Relaxed structures: amorphous Ta50Al36Ti14 oxide

A learned potential made each cell by melting and quenching, and DFT then relaxed it at 0 K.

A cell of the glass, with its volume free (Al12O66Ta16Ti4), relaxed in r2SCAN+rVV10:
98
Lattice="10.807 0 0 0 10.807 0 0 0 10.807" pbc="T T T"
O 8.292 9.401 0.078
O 6.677 6.941 0.288
Al 0.552 3.9 0.464
O 1.48 2.3 0.632
O 5.431 2.974 0.592
Al 7.701 5.454 0.61
O 4.417 8.295 0.831
O 10.118 0.82 1.007
O 3.639 0.371 1.244
O 8.979 6.657 1.261
Ta 8.398 0.249 1.415
Ta 7.68 8.098 1.409
O 1.766 4.845 1.515
O 1.128 7.716 1.482
O 10.055 4.009 1.628
Al 2.679 1.74 1.755
Ta 0.146 6.341 1.847
O 6.485 9.949 1.795
Ta 4.622 9.753 1.925
O 7.275 4.354 1.962
Al 5.523 3.692 2.195
Al 8.703 3.361 2.405
O 7.817 1.709 2.493
O 3.634 3.114 2.452
O 4.75 5.327 2.465
O 8.907 9.44 2.501
O 6.812 7.321 2.93
Ta 2.856 4.936 3.07
O 2.243 1.395 3.421
O 10.081 7.369 3.519
O 0.902 5.552 3.604
O 4.724 8.758 3.602
O 4.651 0.288 3.834
O 5.639 2.8 3.754
Ta 5.263 6.738 3.931
O 3.294 6.535 4.034
O 8.9 3.061 4.097
Al 9.406 8.96 4.219
Al 7.271 2.227 4.251
Ta 3.788 1.895 4.4
O 2.947 3.955 4.749
O 7.728 9.183 4.775
O 10.509 10.313 4.766
Ta 5.994 9.782 4.917
O 6.826 0.746 5.039
O 5.739 5.445 5.121
Ta 10.546 6.236 5.084
O 8.934 5.391 5.289
O 5.625 7.829 5.603
O 2.312 0.922 5.811
Al 9.145 3.651 5.766
O 7.397 2.986 5.946
O 0.32 4.382 5.904
O 9.869 7.989 5.855
Ta 0.546 0.414 6.128
O 1.315 6.68 6.204
O 4.495 1.918 6.303
O 10.343 2.012 6.311
Ta 2.327 5.035 6.407
O 5.425 10.162 6.656
Ti 6.422 1.764 6.813
Ti 5.684 6.386 6.896
O 2.236 3.19 7.026
O 3.936 5.607 7.054
O 0.651 9.755 7.396
O 7.104 5.625 7.486
O 7.634 0.619 7.555
Al 3.057 1.599 7.566
O 9.315 3.827 7.593
Ta 10.137 8.111 7.746
Ta 0.379 3.276 7.794
O 3.234 10.652 8.097
O 1.146 1.444 8.205
O 9.632 6.414 8.225
O 1.327 5.033 8.252
O 5.417 7.672 8.302
O 8.654 9.006 8.317
Ti 4.779 9.503 8.274
O 6.351 2.741 8.373
Al 8.443 5.096 8.444
Al 1.961 9.47 8.797
O 3.683 2.5 9.044
O 0.886 7.923 8.957
O 9.693 0.524 9.223
O 3.41 8.514 9.178
Ta 7.868 10.598 9.196
O 5.961 10.183 9.412
Al 1.283 6.295 9.534
Ta 5.167 3.435 9.629
O 5.058 5.284 9.596
O 0.029 3.134 9.695
O 7.976 4.6 10.002
Ti 4.409 7.086 10.034
Ta 0.388 1.088 10.166
O 1.412 10.395 10.188
O 2.868 6.325 10.262
O 7.621 1.018 10.682
O 0.191 5.628 10.712

A cell of the glass, with its volume free (Al11O69Ta17Ti5), relaxed in r2SCAN+rVV10:
102
Lattice="10.9214 0 0 0 10.9214 0 0 0 10.9214" pbc="T T T"
O 1.401 6.893 0.039
O 0.519 0.615 0.109
O 3.735 5.702 0.148
O 4.885 0.073 0.191
O 10.452 9.053 0.295
Al 3.463 9.9 0.418
O 6.287 6.175 0.501
O 4.17 8.332 0.551
Ta 6.874 4.374 0.72
O 10.294 3.18 1.043
Ta 6.494 0.731 1.146
O 1.97 4.253 1.118
O 7.845 10.432 1.322
O 8.731 7.891 1.595
O 7.041 2.524 1.679
Al 3.545 4.981 1.735
Al 1.067 0.594 1.786
O 2.449 10.333 1.835
O 5.061 4.128 2.225
Ti 0.494 3.519 2.31
O 7.92 5.085 2.31
Ti 10.149 9.03 2.443
Al 7.743 6.859 2.642
O 1.439 2.031 2.652
O 0.779 8.299 2.681
O 10.544 10.906 2.673
O 5.463 0.919 2.77
O 2.892 5.821 3.063
O 6.444 7.895 3.126
Al 2.237 9.15 3.187
O 10.726 5.037 3.267
Ta 5.647 2.725 3.393
O 9.816 2.715 3.557
O 3.621 8.247 3.72
Ta 9.084 4.477 3.938
Al 9.851 1.004 4.026
O 9.367 8.891 4.074
O 8.533 6.435 4.243
O 4.035 2.781 4.267
O 7.187 3.498 4.293
O 8.168 0.649 4.382
Ti 5.348 8.277 4.461
O 1.808 10.104 4.565
Ta 2.996 6.41 4.825
O 4.999 6.383 4.871
O 5.899 10.004 5.052
O 2.101 4.699 5.268
O 10.826 0.773 5.465
O 1.536 7.311 5.563
Ta 8.679 7.95 5.579
O 5.965 1.865 5.698
O 9.063 4.159 5.842
Ta 7.21 0.091 5.901
Al 4.18 2.113 5.879
O 6.843 7.609 6.023
Ta 1.438 10.907 6.153
O 3.036 0.895 6.283
Ta 7.405 3.3 6.339
O 4.279 8.271 6.254
O 8.444 9.685 6.419
O 6.556 4.968 6.489
O 9.97 7.303 6.668
O 3.609 5.961 6.814
O 8.381 1.622 6.884
O 4.006 3.445 6.969
Ta 5.467 6.485 6.961
O 1.094 2.916 7.127
Ta 2.2 4.427 7.109
Al 0.734 7.467 7.184
O 1.751 9.212 7.19
O 6.648 0.202 7.919
O 1.182 5.853 7.944
Ta 3.552 8.72 7.935
O 6.688 3.046 8.142
O 0.589 0.47 8.213
O 5.456 7.875 8.398
Al 0.346 2.216 8.518
O 4.289 10.202 8.619
O 5.44 5.532 8.749
Ti 8.173 1.055 8.756
Ta 4.926 3.561 8.839
O 0.233 8.286 8.843
O 4.374 1.803 9.015
O 3.048 4.358 9.021
O 9.575 2.329 9.113
O 3.232 7.364 9.175
Al 5.404 0.434 9.274
O 9 10.412 9.509
O 0.813 3.383 9.753
Ta 0.452 10.186 9.757
O 8.801 7.436 9.872
O 2.23 9.797 10.059
O 6.919 1.151 10.177
O 10.611 5.388 10.247
Al 9.951 3.701 10.32
Ta 1.779 5.116 10.305
Ta 4.969 7.145 10.273
Ti 10.664 7.255 10.283
O 8.232 4.178 10.474
O 6.489 8.66 10.485
O 5.458 3.57 10.659
Ta 8.252 8.953 10.762

A cell of the glass, with its volume free (Al12O66Ta16Ti4), relaxed in r2SCAN+rVV10:
98
Lattice="10.7758 0 0 0 10.7758 0 0 0 10.7758" pbc="T T T"
O 4.59 1.101 0.133
Ta 1.012 3.024 0.076
O 7.947 9.935 0.339
O 10.536 4.699 0.414
O 10.606 10.483 0.407
O 7.717 4.406 0.491
O 2.831 10.235 0.451
O 5.033 6.009 0.739
Ta 9.637 6.435 0.663
O 5.141 8.885 0.788
Ta 1.174 9.186 0.839
Al 4.431 2.668 0.966
O 2.532 7.659 1.024
O 8.092 1.731 1.118
O 7.877 7.228 1.129
O 2.628 2.748 1.243
O 10.715 7.748 1.327
Al 4.508 10.498 1.267
Ta 9.107 3.517 1.4
Ti 7 8.91 1.472
Ta 4.181 7.312 1.717
O 0.263 2.83 1.96
O 6.211 10.61 2.191
O 5.521 2.605 2.367
O 9.08 5.429 2.351
O 3.833 0.462 2.717
Ta 7.115 1.391 2.728
O 6.01 7.606 2.735
O 1.441 9.633 2.692
Al 1.761 2.763 2.982
O 8.438 3.061 3.146
Ti 7.908 6.826 3.142
O 8.147 8.767 3.108
O 3.651 6.119 3.181
O 3.865 8.649 3.442
O 3.353 3.491 3.484
O 8.458 0.574 3.835
Ta 2.656 10.446 3.876
O 1.679 1.305 4.024
Al 4.897 2.83 4.165
O 1.183 3.934 4.288
Al 8.855 9.733 4.438
O 6.548 2.106 4.504
O 6.694 6.247 4.458
Ta 2.897 5.075 4.614
O 9.081 6.782 4.592
Ta 5.062 7.554 4.6
O 10.42 8.967 4.724
O 1.272 6.397 5.037
O 4.883 4.312 5.125
Ta 8.386 2.582 5.155
O 4.177 1.608 5.253
O 10.2 2.147 5.317
O 8.187 4.301 5.69
Ta 10.687 7.438 5.748
O 5.77 8.739 5.658
O 3.157 9.947 5.681
Al 7.907 6.052 5.809
O 3.951 6.438 5.773
Ta 1.089 2.764 5.984
O 8.22 9.827 6.067
O 2.619 4.062 6.295
Al 5.198 4.956 6.731
Ta 3.867 0.618 6.765
O 1.962 1.353 6.77
O 8.013 1.704 6.802
O 6.458 6.242 6.944
O 1.034 8.501 6.891
O 9.188 6.612 7.001
O 5.672 0.285 7.256
O 0.542 3.704 7.52
O 6.041 3.487 7.637
Ta 7.503 10.473 7.637
Ti 2.088 4.712 8.074
O 4.04 4.826 8.134
O 1.697 6.404 8.127
Al 7.606 2.812 8.16
Ta 2.365 8.241 8.231
Al 5.928 7.416 8.278
O 4.192 7.707 8.395
O 6.884 8.88 8.378
O 3.083 10.182 8.363
O 3.841 1.878 8.474
Al 8.461 5.879 8.537
O 8.529 4.18 8.552
O 9.239 10.46 8.674
Al 4.734 3.334 8.778
O 7.512 1.364 9.224
O 6.782 6.243 9.372
Ti 3.057 0.63 9.734
O 9.465 6.757 9.658
O 1.365 8.615 9.723
O 1.487 1.482 9.848
O 2.069 4.188 9.842
Ta 9.028 0.531 10.318
O 5.178 3.66 10.445
O 9.915 2.375 10.51
Al 6.244 5.136 10.636

A cell of the glass, with its volume free (Al11O67Ta17Ti4), relaxed in r2SCAN+rVV10:
99
Lattice="10.8841 0 0 0 10.8841 0 0 0 10.8841" pbc="T T T"
O 2.732 9.346 0.102
O 2.669 1.285 0.209
O 5.67 6.644 0.397
O 2.634 5.941 0.539
O 0.172 10.716 0.61
O 9.083 3.021 1.239
O 5.44 2.952 1.417
O 0.739 2.028 1.712
O 4.111 10.863 1.665
O 6.795 8.483 1.788
O 0.212 4.739 1.894
Al 1.95 5.106 1.898
O 4.047 7.97 1.885
O 9.462 9.403 1.89
Ti 2.93 9.363 1.982
Ta 2.757 1.561 2.125
O 2.817 3.563 2.328
Ta 5.531 6.921 2.3
O 1.132 8.622 2.378
Al 0.18 10.168 2.411
Ta 10.368 3.151 2.545
O 4.652 5.322 2.722
O 7.316 6.042 2.686
O 1.831 0.063 2.777
O 7.24 0.162 2.825
Al 7.943 9.421 2.759
Ta 4.65 3.549 3.537
O 1.765 6.023 3.492
O 3.987 1.75 3.575
O 9.061 2.274 3.83
Al 1.617 7.774 3.827
O 6.425 3.071 3.91
O 3.099 8.68 3.958
O 10.528 10.441 4.079
Ta 7.42 1.406 4.162
O 5.647 7.576 4.224
O 8.187 8.449 4.211
O 0.453 3.641 4.336
O 9.532 5.804 4.324
Ta 7.8 6.61 4.339
Ta 0.379 5.415 4.863
O 4.118 4.132 5.229
O 0.719 7.458 5.28
O 8.171 0.141 5.363
O 6.949 5.427 5.477
Ta 4.246 8.187 5.482
O 5.919 1.122 5.589
Ta 9.933 10.539 5.826
O 3.289 6.702 6.003
O 3.243 9.726 6.168
O 0.696 0.506 6.54
O 10.01 8.89 6.577
Al 3.727 5.093 6.655
O 0.287 5.531 6.731
Al 6.596 4.706 7.004
O 5.393 8.389 6.955
O 3.571 1.364 7.157
Ta 5.478 1.364 7.333
Ti 0.27 7.461 7.259
Ta 2.376 10.778 7.447
O 9.27 0.882 7.467
O 6.131 3.079 7.497
O 5.194 5.629 7.494
O 0.146 3.143 7.572
O 2.646 4.365 7.765
O 7.998 5.13 7.867
Al 10.837 1.5 8.041
O 6.766 0.165 8.148
O 1.498 8.825 8.054
Al 5.321 7.238 8.245
O 9.719 7.106 8.339
Ta 0.995 4.369 8.672
O 1.296 6.444 8.767
O 3.631 10.232 8.793
O 1.306 0.755 8.943
O 6.837 7.283 9.143
Ta 8.345 0.44 9.167
O 9.884 10.021 9.156
O 3.895 7.211 9.317
Ta 8.55 6.033 9.369
Ti 2.046 7.921 9.596
O 9.94 4.695 9.723
O 5.051 1.529 9.761
O 10.004 1.778 9.787
O 7.606 2.049 9.975
O 4.697 4.416 10.012
O 1.276 3.237 10.091
Al 8.97 3.259 10.393
O 7.492 4.458 10.429
O 5.499 9.524 10.486
Ta 4.145 10.811 10.504
Al 0.863 1.438 10.611
Ta 5.923 3.171 10.573
Al 4.138 5.966 10.583
O 0.513 8.038 10.609
O 7.946 10.012 10.577
O 8.676 7.539 10.803
Ti 6.865 8.344 10.781
Ta 9.951 9.173 10.823
